Relaxed structures from a DFT study of As on P's site at the Ga core of the Lomer edge dislocation in GaP (F-43m)

They can include metastable forms and reference structures, such as a clean host or a free molecule. Learned potentials proposed many of the starting structures, and made any amorphous part.

Carriers that the clean core traps (280 Ga and 280 P atoms, charge +2), relaxed in r2SCAN:
560
Lattice="19.1433 -19.3605 -1.9294 19.1434 19.3605 1.9258 0 0 15.4207" pbc="T T T"
Ga 19.168 -17.3 -0.001
P 17.365 -15.867 -0.002
P 21.184 -15.916 -0.002
Ga 19.659 -11.772 -0.002
Ga 23.496 -11.801 -0.002
Ga 15.912 -11.675 -0.001
Ga 12.147 -11.513 -0.001
P 25.492 -10.451 -0.002
P 21.594 -10.388 -0.003
P 10.207 -10.26 0.001
P 14.079 -10.266 0.001
P 17.821 -10.338 -0.001
Ga 8.291 -6.431 0.003
Ga 12.123 -6.431 0.002
Ga 15.885 -6.321 0
Ga 19.602 -6.227 -0.001
Ga 23.454 -6.208 -0.002
Ga 27.38 -6.122 -0.003
Ga 31.321 -6.122 -0.003
P 10.207 -5.173 0.009
P 6.456 -5.037 0.014
P 13.957 -5.037 0.013
P 17.662 -4.845 0.002
P 21.471 -4.828 -0.001
P 25.355 -4.769 -0.003
P 33.346 -4.769 -0.003
P 29.351 -4.653 -0.003
Ga 5.308 -0.784 0.012
Ga 15.105 -0.784 0.011
Ga 1.46 -0.713 0.002
Ga 18.954 -0.714 0.001
Ga 22.834 -0.67 -0.002
Ga 35.867 -0.67 -0.003
Ga 26.783 -0.575 -0.003
Ga 31.918 -0.575 -0.003
Ga 8.999 -1.145 0.054
Ga 11.415 -1.144 0.053
P 18.786 -18.645 1.926
Ga 17.584 -14.509 1.926
Ga 21.397 -14.549 1.925
P 23.406 -13.198 1.925
P 19.543 -13.138 1.925
P 15.837 -12.997 1.927
Ga 10.207 -8.973 1.928
Ga 14.072 -8.975 1.927
Ga 17.829 -9 1.926
Ga 21.603 -8.999 1.925
Ga 25.486 -9.018 1.925
Ga 29.351 -9.023 1.925
P 8.272 -7.712 1.93
P 12.142 -7.712 1.93
P 15.948 -7.629 1.929
P 19.692 -7.593 1.927
P 23.531 -7.611 1.925
P 27.417 -7.558 1.925
Ga 10.207 -3.883 1.934
Ga 6.565 -3.713 1.933
Ga 13.849 -3.713 1.932
Ga 17.476 -3.485 1.928
Ga 21.291 -3.453 1.926
Ga 25.226 -3.371 1.925
Ga 33.476 -3.371 1.925
Ga 29.351 -3.222 1.925
P 8.449 -2.434 1.935
P 11.964 -2.434 1.935
P 4.911 -2.127 1.931
P 15.502 -2.127 1.93
P 19.288 -2.064 1.926
P 23.145 -2.031 1.925
P 35.555 -2.031 1.924
P 27.152 -1.926 1.925
P 31.549 -1.927 1.925
Ga 7.863 1.855 1.94
Ga 12.552 1.855 1.94
Ga 3.884 2.021 1.931
Ga 16.53 2.021 1.929
Ga 20.389 2.061 1.926
Ga 24.174 2.118 1.926
Ga 34.527 2.118 1.924
Ga 27.7 2.574 1.925
Ga 31.001 2.574 1.925
P 10.207 2.998 1.93
P 5.991 3.339 1.928
P 14.423 3.339 1.928
P 18.374 3.444 1.926
P 22.193 3.493 1.926
P 25.757 3.77 1.925
P 32.944 3.77 1.924
P 29.351 4.12 1.925
Ga 8.269 7.431 1.929
Ga 12.145 7.431 1.929
Ga 16.062 7.56 1.927
Ga 19.899 7.588 1.926
Ga 23.645 7.685 1.926
Ga 27.41 7.848 1.925
P 10.207 8.892 1.927
P 14.066 8.91 1.927
P 17.963 8.972 1.926
P 21.736 9.023 1.926
P 25.478 9.094 1.927
Ga 23.672 13.04 1.927
Ga 19.955 13.133 1.927
Ga 16.104 13.152 1.926
P 18.086 14.533 1.927
P 21.895 14.515 1.93
Ga 19.168 -17.3 3.852
P 17.365 -15.868 3.853
P 21.184 -15.916 3.853
Ga 19.659 -11.772 3.853
Ga 23.496 -11.801 3.852
Ga 15.911 -11.674 3.854
Ga 12.148 -11.512 3.854
P 25.492 -10.451 3.852
P 21.594 -10.388 3.853
P 10.207 -10.261 3.854
P 14.078 -10.264 3.854
P 17.821 -10.338 3.854
Ga 8.291 -6.42 3.854
Ga 12.123 -6.42 3.854
Ga 15.878 -6.312 3.854
Ga 19.599 -6.224 3.853
Ga 23.454 -6.207 3.853
Ga 27.38 -6.121 3.852
Ga 31.321 -6.121 3.852
P 10.207 -5.168 3.854
P 6.458 -5.026 3.854
P 13.956 -5.026 3.854
P 17.661 -4.842 3.853
P 21.47 -4.827 3.853
P 25.355 -4.768 3.853
P 33.346 -4.769 3.852
P 29.351 -4.653 3.852
Ga 8.997 -1.177 3.854
Ga 11.417 -1.177 3.854
Ga 5.317 -0.782 3.855
Ga 15.096 -0.782 3.854
Ga 1.463 -0.712 3.855
Ga 18.951 -0.712 3.853
Ga 22.833 -0.669 3.853
Ga 35.868 -0.669 3.852
Ga 26.783 -0.575 3.853
Ga 31.918 -0.575 3.852
P 7.425 0.521 3.854
P 12.989 0.521 3.854
P 3.516 0.671 3.855
P 16.897 0.671 3.853
P 20.771 0.715 3.853
P 24.657 0.786 3.853
P 34.044 0.786 3.851
P 28.23 1.294 3.852
P 30.47 1.294 3.852
Ga 10.207 4.474 3.854
Ga 6.153 4.728 3.854
Ga 14.261 4.727 3.854
Ga 18.16 4.812 3.853
Ga 21.973 4.851 3.853
Ga 25.658 5.09 3.853
Ga 33.043 5.09 3.852
Ga 29.351 5.364 3.852
P 8.247 5.98 3.854
P 12.167 5.98 3.854
P 16.151 6.163 3.854
P 20.015 6.222 3.853
P 23.721 6.364 3.853
P 27.417 6.569 3.853
P 31.284 6.569 3.852
Ga 14.072 10.342 3.854
Ga 17.955 10.361 3.854
Ga 21.729 10.36 3.853
Ga 25.485 10.386 3.853
P 16.027 11.75 3.854
P 23.609 11.732 3.855
P 12.141 11.802 3.854
P 19.865 11.767 3.854
Ga 18.266 15.907 3.854
Ga 22.081 15.875 3.855
P 20.269 17.297 3.854
P 18.786 -18.645 5.78
Ga 17.585 -14.509 5.78
Ga 21.398 -14.548 5.779
P 23.408 -13.199 5.78
P 19.544 -13.139 5.781
P 15.837 -12.997 5.781
Ga 10.207 -8.973 5.78
Ga 14.072 -8.975 5.781
Ga 17.829 -9.001 5.781
Ga 21.603 -8.999 5.78
Ga 25.487 -9.019 5.78
Ga 29.351 -9.024 5.779
P 8.272 -7.712 5.779
P 12.142 -7.712 5.778
P 15.948 -7.629 5.779
P 19.692 -7.593 5.78
P 23.531 -7.611 5.78
P 27.417 -7.558 5.78
Ga 10.207 -3.883 5.774
Ga 6.565 -3.713 5.776
Ga 13.849 -3.713 5.775
Ga 17.476 -3.485 5.779
Ga 21.291 -3.453 5.78
Ga 25.226 -3.371 5.78
Ga 33.476 -3.371 5.78
Ga 29.351 -3.222 5.78
P 8.449 -2.433 5.773
P 11.964 -2.434 5.773
P 4.911 -2.127 5.779
P 15.502 -2.127 5.777
P 19.288 -2.063 5.78
P 23.145 -2.031 5.78
P 35.555 -2.031 5.779
P 27.152 -1.926 5.78
P 31.549 -1.926 5.78
Ga 7.862 1.855 5.768
Ga 12.551 1.855 5.768
Ga 3.884 2.021 5.779
Ga 16.53 2.021 5.777
Ga 20.389 2.061 5.78
Ga 24.174 2.118 5.781
Ga 34.527 2.118 5.779
Ga 27.7 2.574 5.78
Ga 31.001 2.573 5.78
P 10.207 2.998 5.779
P 5.991 3.339 5.78
P 14.423 3.339 5.78
P 18.373 3.444 5.781
P 22.192 3.492 5.781
P 25.757 3.77 5.78
P 32.944 3.77 5.78
P 29.351 4.12 5.78
Ga 8.269 7.431 5.779
Ga 12.145 7.431 5.779
Ga 16.062 7.56 5.781
Ga 19.899 7.588 5.781
Ga 23.647 7.687 5.78
Ga 27.41 7.848 5.78
P 10.207 8.892 5.781
P 14.066 8.91 5.781
P 17.963 8.972 5.782
P 21.736 9.023 5.781
P 25.479 9.096 5.78
Ga 23.68 13.049 5.78
Ga 19.958 13.136 5.781
Ga 16.104 13.153 5.782
P 18.087 14.534 5.781
P 21.896 14.518 5.781
Ga 19.169 -17.3 7.707
P 17.367 -15.867 7.708
P 21.187 -15.916 7.708
Ga 19.66 -11.772 7.708
Ga 23.497 -11.801 7.708
Ga 15.912 -11.675 7.708
Ga 12.147 -11.513 7.709
P 25.492 -10.452 7.708
P 21.595 -10.389 7.708
P 10.207 -10.26 7.708
P 14.079 -10.266 7.707
P 17.821 -10.338 7.708
Ga 8.291 -6.431 7.706
Ga 12.123 -6.431 7.705
Ga 15.885 -6.321 7.707
Ga 19.602 -6.227 7.707
Ga 23.455 -6.208 7.708
Ga 27.38 -6.122 7.707
Ga 31.321 -6.122 7.707
P 10.207 -5.172 7.699
P 6.456 -5.037 7.695
P 13.958 -5.037 7.694
P 17.662 -4.845 7.704
P 21.471 -4.828 7.707
P 25.356 -4.769 7.707
P 33.345 -4.769 7.707
P 29.351 -4.653 7.707
Ga 8.999 -1.144 7.655
Ga 11.415 -1.145 7.655
Ga 5.308 -0.784 7.697
Ga 15.105 -0.784 7.696
Ga 1.46 -0.714 7.708
Ga 18.954 -0.714 7.706
Ga 22.834 -0.67 7.708
Ga 35.867 -0.67 7.706
Ga 26.783 -0.575 7.708
Ga 31.918 -0.575 7.707
P 7.415 0.527 7.697
P 12.999 0.527 7.697
P 3.515 0.673 7.708
P 16.899 0.673 7.706
P 20.771 0.716 7.708
P 24.657 0.786 7.708
P 34.044 0.786 7.707
P 28.23 1.294 7.707
P 30.47 1.294 7.708
Ga 10.207 4.483 7.693
Ga 6.156 4.728 7.705
Ga 14.259 4.728 7.704
Ga 18.16 4.812 7.707
Ga 21.973 4.852 7.708
Ga 25.657 5.09 7.708
Ga 33.043 5.09 7.707
Ga 29.351 5.364 7.707
P 8.247 5.983 7.707
P 12.167 5.983 7.707
P 16.149 6.162 7.709
P 20.014 6.222 7.709
P 23.72 6.364 7.707
P 27.417 6.569 7.707
P 31.284 6.569 7.707
Ga 14.071 10.341 7.709
Ga 17.954 10.361 7.709
Ga 21.729 10.36 7.708
Ga 25.485 10.386 7.707
P 16.026 11.749 7.709
P 23.609 11.732 7.706
P 12.14 11.802 7.709
P 19.865 11.767 7.708
Ga 18.266 15.908 7.708
Ga 22.081 15.875 7.706
P 20.269 17.297 7.708
P 18.784 -18.643 9.636
Ga 17.586 -14.509 9.636
Ga 21.4 -14.549 9.636
P 23.41 -13.2 9.635
P 19.545 -13.139 9.636
P 15.838 -12.997 9.636
Ga 10.207 -8.978 9.636
Ga 14.076 -8.981 9.634
Ga 17.83 -9.002 9.636
Ga 21.604 -9 9.635
Ga 25.487 -9.019 9.635
Ga 29.351 -9.024 9.635
P 8.269 -7.718 9.632
P 12.144 -7.718 9.631
P 15.949 -7.63 9.636
P 19.693 -7.593 9.635
P 23.532 -7.611 9.635
P 27.417 -7.559 9.635
Ga 6.533 -3.75 9.624
Ga 13.881 -3.75 9.623
Ga 17.485 -3.497 9.632
Ga 21.293 -3.456 9.635
Ga 25.226 -3.372 9.635
Ga 33.475 -3.372 9.635
Ga 29.351 -3.222 9.635
P 8.465 -2.474 9.557
P 11.949 -2.475 9.556
P 4.91 -2.133 9.625
P 15.504 -2.133 9.624
P 19.287 -2.064 9.634
P 23.145 -2.032 9.635
P 35.556 -2.031 9.634
P 27.152 -1.927 9.635
P 31.549 -1.927 9.635
Ga 7.884 1.867 9.592
Ga 12.53 1.867 9.592
Ga 3.89 2.023 9.627
Ga 16.524 2.024 9.626
Ga 20.388 2.061 9.634
Ga 24.174 2.118 9.636
Ga 34.528 2.118 9.634
Ga 27.7 2.574 9.635
Ga 31.001 2.574 9.635
P 10.207 3.013 9.627
P 6.002 3.339 9.636
P 14.412 3.339 9.636
P 18.37 3.445 9.636
P 22.191 3.493 9.636
P 25.756 3.77 9.635
P 32.944 3.77 9.635
P 29.351 4.12 9.635
Ga 8.271 7.431 9.635
Ga 12.144 7.431 9.635
Ga 16.061 7.559 9.636
Ga 19.898 7.588 9.636
Ga 23.645 7.685 9.635
Ga 27.41 7.848 9.635
P 10.207 8.892 9.636
P 14.065 8.909 9.636
P 17.962 8.971 9.637
P 21.736 9.023 9.636
P 25.478 9.094 9.633
Ga 23.672 13.04 9.634
Ga 19.955 13.133 9.635
Ga 16.103 13.152 9.636
P 18.086 14.533 9.636
P 21.895 14.515 9.632
Ga 10.207 -3.951 9.653
Ga 19.169 -17.3 11.565
P 17.367 -15.867 11.563
P 21.187 -15.916 11.564
Ga 19.66 -11.773 11.563
Ga 23.497 -11.802 11.563
Ga 15.912 -11.676 11.564
Ga 12.148 -11.514 11.564
P 25.492 -10.452 11.563
P 21.595 -10.389 11.563
P 10.207 -10.262 11.564
P 14.079 -10.266 11.564
P 17.822 -10.339 11.564
Ga 8.275 -6.45 11.565
Ga 12.139 -6.45 11.564
Ga 15.886 -6.321 11.564
Ga 19.603 -6.228 11.563
Ga 23.455 -6.209 11.563
Ga 27.38 -6.122 11.563
Ga 31.321 -6.122 11.563
P 10.207 -5.211 11.564
P 6.458 -5.032 11.565
P 13.956 -5.033 11.564
P 17.662 -4.844 11.564
P 21.471 -4.828 11.563
P 25.355 -4.769 11.563
P 33.346 -4.769 11.563
P 29.351 -4.654 11.563
Ga 8.422 -1.425 11.565
Ga 11.994 -1.426 11.564
Ga 5.24 -0.814 11.565
Ga 15.174 -0.813 11.564
Ga 1.45 -0.719 11.565
Ga 18.964 -0.719 11.564
Ga 22.836 -0.67 11.563
Ga 35.865 -0.67 11.562
Ga 26.784 -0.576 11.563
Ga 31.918 -0.575 11.562
P 7.413 0.586 11.565
P 13.002 0.586 11.564
P 3.502 0.688 11.565
P 16.912 0.688 11.564
P 20.774 0.717 11.563
P 24.658 0.786 11.563
P 34.044 0.787 11.562
P 28.23 1.295 11.563
P 30.47 1.294 11.563
Ga 10.207 4.482 11.565
Ga 6.16 4.728 11.565
Ga 14.255 4.728 11.564
Ga 18.158 4.812 11.564
Ga 21.972 4.851 11.564
Ga 25.657 5.089 11.563
Ga 33.044 5.09 11.562
Ga 29.351 5.364 11.563
P 8.249 5.983 11.565
P 12.165 5.982 11.564
P 16.147 6.16 11.564
P 20.013 6.221 11.564
P 23.72 6.364 11.563
P 27.417 6.569 11.562
P 31.284 6.569 11.562
Ga 14.071 10.341 11.564
Ga 17.954 10.36 11.564
Ga 21.727 10.359 11.563
Ga 25.481 10.38 11.561
P 16.026 11.749 11.564
P 23.609 11.731 11.562
P 12.14 11.802 11.564
P 19.864 11.767 11.563
Ga 18.264 15.905 11.563
Ga 22.072 15.864 11.559
P 20.27 17.296 11.562
P 18.786 -18.645 13.492
Ga 17.585 -14.509 13.491
Ga 21.398 -14.548 13.492
P 23.408 -13.199 13.49
P 19.544 -13.139 13.491
P 15.837 -12.997 13.492
Ga 10.207 -8.978 13.492
Ga 14.076 -8.981 13.494
Ga 17.83 -9.002 13.491
Ga 21.604 -9 13.491
Ga 25.487 -9.019 13.491
Ga 29.351 -9.024 13.491
P 8.269 -7.718 13.498
P 12.144 -7.718 13.497
P 15.949 -7.63 13.492
P 19.693 -7.593 13.491
P 23.532 -7.611 13.491
P 27.417 -7.559 13.491
Ga 10.207 -3.951 13.476
Ga 6.533 -3.75 13.506
Ga 13.881 -3.75 13.505
Ga 17.485 -3.497 13.495
Ga 21.293 -3.456 13.491
Ga 25.226 -3.372 13.491
Ga 33.476 -3.372 13.49
Ga 29.351 -3.222 13.49
P 4.91 -2.133 13.505
P 15.504 -2.133 13.504
P 19.287 -2.064 13.493
P 23.145 -2.032 13.491
P 35.556 -2.031 13.49
P 27.152 -1.927 13.49
P 31.549 -1.927 13.49
Ga 7.884 1.867 13.538
Ga 12.53 1.867 13.537
Ga 3.89 2.024 13.503
Ga 16.524 2.023 13.502
Ga 20.388 2.06 13.493
Ga 24.174 2.118 13.491
Ga 34.528 2.118 13.49
Ga 27.7 2.574 13.49
Ga 31.001 2.574 13.49
P 10.207 3.014 13.502
P 6.002 3.339 13.493
P 14.412 3.339 13.493
P 18.37 3.445 13.492
P 22.191 3.493 13.491
P 25.757 3.77 13.49
P 32.944 3.77 13.49
P 29.351 4.12 13.49
Ga 8.271 7.431 13.495
Ga 12.144 7.431 13.494
Ga 16.061 7.559 13.492
Ga 19.898 7.587 13.491
Ga 23.645 7.685 13.491
Ga 27.409 7.847 13.49
P 10.207 8.892 13.493
P 14.065 8.909 13.492
P 17.962 8.971 13.491
P 21.736 9.022 13.491
P 25.478 9.094 13.491
Ga 23.671 13.039 13.491
Ga 19.955 13.132 13.491
Ga 16.103 13.152 13.492
P 18.087 14.533 13.491
P 21.895 14.516 13.491
P 8.465 -2.474 13.573
P 11.949 -2.475 13.572
P 7.415 0.527 15.432
P 12.999 0.527 15.432
P 3.515 0.673 15.423
P 16.899 0.673 15.421
P 20.772 0.716 15.419
P 24.657 0.786 15.419
P 34.044 0.787 15.417
P 28.23 1.294 15.418
P 30.47 1.294 15.418
Ga 10.207 4.483 15.436
Ga 6.156 4.728 15.425
Ga 14.259 4.728 15.424
Ga 18.16 4.812 15.421
Ga 21.973 4.851 15.419
Ga 25.657 5.09 15.418
Ga 33.044 5.09 15.418
Ga 29.351 5.364 15.418
P 8.247 5.983 15.422
P 12.167 5.983 15.422
P 16.149 6.162 15.419
P 20.014 6.222 15.419
P 23.72 6.364 15.418
P 27.417 6.569 15.418
P 31.284 6.569 15.418
Ga 14.071 10.341 15.42
Ga 17.954 10.36 15.419
Ga 21.727 10.359 15.418
Ga 25.481 10.38 15.42
P 16.026 11.749 15.42
P 23.609 11.731 15.419
P 12.14 11.802 15.42
P 19.864 11.767 15.419
Ga 18.264 15.905 15.42
Ga 22.072 15.864 15.423
P 20.27 17.296 15.421
